Relaxed surfaces of HfZn3Ni12 (Im-3m)

Miller indices refer to the conventional cell with roughly a = 7.2 Å. A slab's termination, or an adsorbate's site, needn't be the most stable one. Unless it was free, the lattice is the bulk crystal's, which may come from another functional.

A (111) slab (4 Hf, 48 Ni and 12 Zn atoms, net moment 15.7 μB), relaxed in RPBE:
64
Lattice="10.3394 0 0 5.1697 8.9542 0 0 0 21.4067" pbc="T T F"
Hf 0 0 7.409
Zn 5.17 0.023 7.442
Zn 2.605 4.466 7.442
Zn 7.735 4.466 7.442
Ni 3.817 2.204 7.557
Ni 6.523 2.204 7.557
Ni 5.17 4.547 7.557
Ni 10.339 4.483 7.634
Ni 9.052 6.713 7.634
Ni 11.627 6.713 7.634
Ni 9.048 2.276 7.66
Ni 11.631 2.276 7.66
Ni 6.495 6.698 7.66
Ni 14.183 6.698 7.66
Ni 7.787 8.934 7.66
Ni 12.892 8.934 7.66
Ni 1.271 0.734 9.649
Ni 9.068 0.734 9.649
Hf 5.17 2.985 9.638
Ni 9.009 5.201 9.603
Ni 11.67 5.201 9.603
Ni 5.17 7.486 9.649
Ni 10.339 7.506 9.603
Ni 3.876 0.706 9.657
Ni 6.464 0.706 9.657
Ni 2.549 3.003 9.657
Ni 7.79 3.003 9.657
Zn 10.339 3 9.713
Ni 3.844 5.245 9.657
Ni 6.496 5.245 9.657
Zn 7.768 7.454 9.713
Zn 12.911 7.454 9.713
Zn 2.598 1.5 11.694
Zn 7.741 1.5 11.694
Ni 9.013 3.71 11.75
Ni 11.666 3.71 11.75
Zn 5.17 5.954 11.694
Ni 7.719 5.951 11.75
Ni 12.96 5.951 11.75
Ni 9.045 8.248 11.75
Ni 11.634 8.248 11.75
Ni 5.17 1.448 11.803
Ni 10.339 1.468 11.758
Ni 3.839 3.753 11.803
Ni 6.5 3.753 11.803
Hf 10.339 5.969 11.768
Ni 6.441 8.22 11.758
Ni 14.238 8.22 11.758
Ni 2.617 0.02 13.747
Ni 7.722 0.02 13.747
Ni 1.326 2.257 13.747
Ni 9.014 2.257 13.747
Ni 3.878 6.678 13.747
Ni 6.461 6.678 13.747
Ni 3.882 2.241 13.773
Ni 6.457 2.241 13.773
Ni 5.17 4.472 13.773
Ni 10.339 4.407 13.85
Ni 8.986 6.751 13.85
Ni 11.692 6.751 13.85
Hf 0 0 13.998
Zn 7.774 4.489 13.964
Zn 12.904 4.489 13.964
Zn 10.339 8.931 13.964

A (111) slab with N added as an adsorbate (4 Hf, 1 N, 48 Ni and 12 Zn atoms, net moment 14.6 μB), relaxed in RPBE with the first 32 atoms held:
65
Lattice="10.3394 0 0 5.1697 8.9542 0 0 0 21.4067" pbc="T T F"
Hf 0 0 6.159
Zn 5.17 0.023 6.192
Zn 2.605 4.466 6.192
Zn 7.735 4.466 6.192
Ni 3.817 2.204 6.307
Ni 6.523 2.204 6.307
Ni 5.17 4.547 6.307
Ni 9.048 2.276 6.41
Ni 11.631 2.276 6.41
Ni 10.339 4.483 6.384
Ni 6.495 6.698 6.41
Ni 9.052 6.713 6.384
Ni 11.627 6.713 6.384
Ni 14.183 6.698 6.41
Ni 7.787 8.934 6.41
Ni 12.892 8.934 6.41
Ni 1.271 0.734 8.399
Ni 3.876 0.706 8.407
Ni 6.464 0.706 8.407
Ni 9.068 0.734 8.399
Ni 2.549 3.003 8.407
Hf 5.17 2.985 8.388
Ni 7.79 3.003 8.407
Ni 3.844 5.245 8.407
Ni 6.496 5.245 8.407
Ni 9.009 5.201 8.353
Ni 11.67 5.201 8.353
Ni 5.17 7.486 8.399
Ni 10.339 7.506 8.353
Zn 10.339 3 8.463
Zn 7.768 7.454 8.463
Zn 12.911 7.454 8.463
Zn 2.614 1.516 10.449
Zn 7.725 1.516 10.449
Zn 5.17 5.988 10.45
Ni 10.339 1.459 10.519
Ni 9.01 3.693 10.494
Ni 11.669 3.693 10.494
Ni 7.732 5.941 10.48
Hf 10.339 5.947 10.497
Ni 12.947 5.941 10.48
Ni 6.451 8.231 10.508
Ni 9.051 8.246 10.507
Ni 11.628 8.246 10.507
Ni 14.228 8.231 10.508
Ni 5.17 1.457 10.565
Ni 3.876 3.781 10.587
Ni 6.464 3.781 10.587
Ni 2.66 0.069 12.502
Ni 7.679 0.069 12.502
Ni 1.314 2.236 12.508
Ni 9.026 2.236 12.508
Ni 3.909 2.293 12.534
Ni 6.43 2.293 12.534
Ni 6.723 6.754 12.527
Ni 13.956 6.754 12.527
Ni 10.339 4.399 12.599
Ni 9.1 6.77 12.607
Ni 11.578 6.77 12.607
Zn 7.824 4.473 12.68
Zn 12.855 4.473 12.68
Ni 5.17 4.746 12.687
Hf 5.17 8.879 12.743
Zn 5.17 0.039 12.762
N 5.17 6.513 13.35

A (111) slab with N added as an adsorbate (4 Hf, 1 N, 48 Ni and 12 Zn atoms, net moment 14.7 μB), relaxed in RPBE with the first 32 atoms held:
65
Lattice="10.3394 0 0 5.1697 8.9542 0 0 0 21.4067" pbc="T T F"
Hf 0 0 6.159
Zn 5.17 0.023 6.192
Zn 2.605 4.466 6.192
Zn 7.735 4.466 6.192
Ni 3.817 2.204 6.307
Ni 6.523 2.204 6.307
Ni 5.17 4.547 6.307
Ni 9.048 2.276 6.41
Ni 11.631 2.276 6.41
Ni 10.339 4.483 6.384
Ni 6.495 6.698 6.41
Ni 9.052 6.713 6.384
Ni 11.627 6.713 6.384
Ni 14.183 6.698 6.41
Ni 7.787 8.934 6.41
Ni 12.892 8.934 6.41
Ni 1.271 0.734 8.399
Ni 3.876 0.706 8.407
Ni 6.464 0.706 8.407
Ni 9.068 0.734 8.399
Ni 2.549 3.003 8.407
Hf 5.17 2.985 8.388
Ni 7.79 3.003 8.407
Ni 3.844 5.245 8.407
Ni 6.496 5.245 8.407
Ni 9.009 5.201 8.353
Ni 11.67 5.201 8.353
Ni 5.17 7.486 8.399
Ni 10.339 7.506 8.353
Zn 10.339 3 8.463
Zn 7.768 7.454 8.463
Zn 12.911 7.454 8.463
Zn 2.587 1.493 10.449
Zn 7.738 1.523 10.422
Zn 5.187 5.94 10.421
Ni 10.327 1.453 10.516
Ni 9.03 3.729 10.493
Ni 11.652 3.696 10.5
Ni 6.516 3.762 10.539
Ni 12.966 5.949 10.499
Ni 7.745 5.956 10.493
Ni 6.422 8.217 10.516
Ni 9.027 8.243 10.5
Ni 14.218 8.209 10.503
Ni 11.635 8.254 10.499
Ni 5.164 1.447 10.551
Ni 3.835 3.749 10.551
Hf 10.373 5.989 10.559
Ni 7.598 0.192 12.531
Ni 3.833 2.213 12.525
Ni 11.612 2.215 12.509
Ni 6.412 2.292 12.508
Ni 8.996 2.28 12.48
Ni 5.191 4.407 12.508
Ni 3.965 6.484 12.531
Ni 6.472 6.651 12.48
Ni 7.724 8.949 12.509
Ni 10.331 4.429 12.614
Ni 9.001 6.732 12.614
Zn 12.861 4.422 12.689
Zn 7.777 4.49 12.717
Zn 10.26 8.927 12.689
Ni 11.852 6.843 12.797
Hf 15.404 8.894 12.771
N 13.419 7.748 13.419

A (111) slab with N added as an adsorbate (4 Hf, 1 N, 48 Ni and 12 Zn atoms, net moment 14 μB), relaxed in RPBE with the first 32 atoms held:
65
Lattice="10.3394 0 0 5.1697 8.9542 0 0 0 21.4067" pbc="T T F"
Hf 0 0 6.159
Zn 5.17 0.023 6.192
Zn 2.605 4.466 6.192
Zn 7.735 4.466 6.192
Ni 3.817 2.204 6.307
Ni 6.523 2.204 6.307
Ni 5.17 4.547 6.307
Ni 9.048 2.276 6.41
Ni 11.631 2.276 6.41
Ni 10.339 4.483 6.384
Ni 6.495 6.698 6.41
Ni 9.052 6.713 6.384
Ni 11.627 6.713 6.384
Ni 14.183 6.698 6.41
Ni 7.787 8.934 6.41
Ni 12.892 8.934 6.41
Ni 1.271 0.734 8.399
Ni 3.876 0.706 8.407
Ni 6.464 0.706 8.407
Ni 9.068 0.734 8.399
Ni 2.549 3.003 8.407
Hf 5.17 2.985 8.388
Ni 7.79 3.003 8.407
Ni 3.844 5.245 8.407
Ni 6.496 5.245 8.407
Ni 9.009 5.201 8.353
Ni 11.67 5.201 8.353
Ni 5.17 7.486 8.399
Ni 10.339 7.506 8.353
Zn 10.339 3 8.463
Zn 7.768 7.454 8.463
Zn 12.911 7.454 8.463
Zn 2.613 1.508 10.455
Zn 7.727 1.508 10.455
Ni 10.339 1.466 10.501
Ni 9.016 3.704 10.492
Ni 11.662 3.704 10.492
Zn 5.17 5.938 10.455
Ni 7.716 5.957 10.492
Hf 10.339 5.969 10.532
Ni 12.963 5.957 10.492
Ni 6.439 8.221 10.501
Ni 9.039 8.248 10.492
Ni 11.64 8.248 10.492
Ni 14.24 8.221 10.501
Ni 5.17 1.463 10.552
Ni 3.852 3.746 10.552
Ni 6.488 3.746 10.552
Ni 2.608 0.028 12.494
Ni 7.731 0.028 12.494
Ni 1.329 2.245 12.494
Ni 9.011 2.245 12.494
Ni 3.89 6.681 12.494
Ni 6.449 6.681 12.494
Ni 10.339 4.402 12.603
Ni 8.982 6.753 12.603
Ni 11.697 6.753 12.603
Ni 3.888 2.245 12.668
Ni 6.452 2.245 12.668
Ni 5.17 4.465 12.668
Zn 7.825 4.518 12.668
Zn 12.854 4.518 12.668
Zn 10.339 8.873 12.668
Hf 0 0 12.754
N 5.17 2.985 13.639
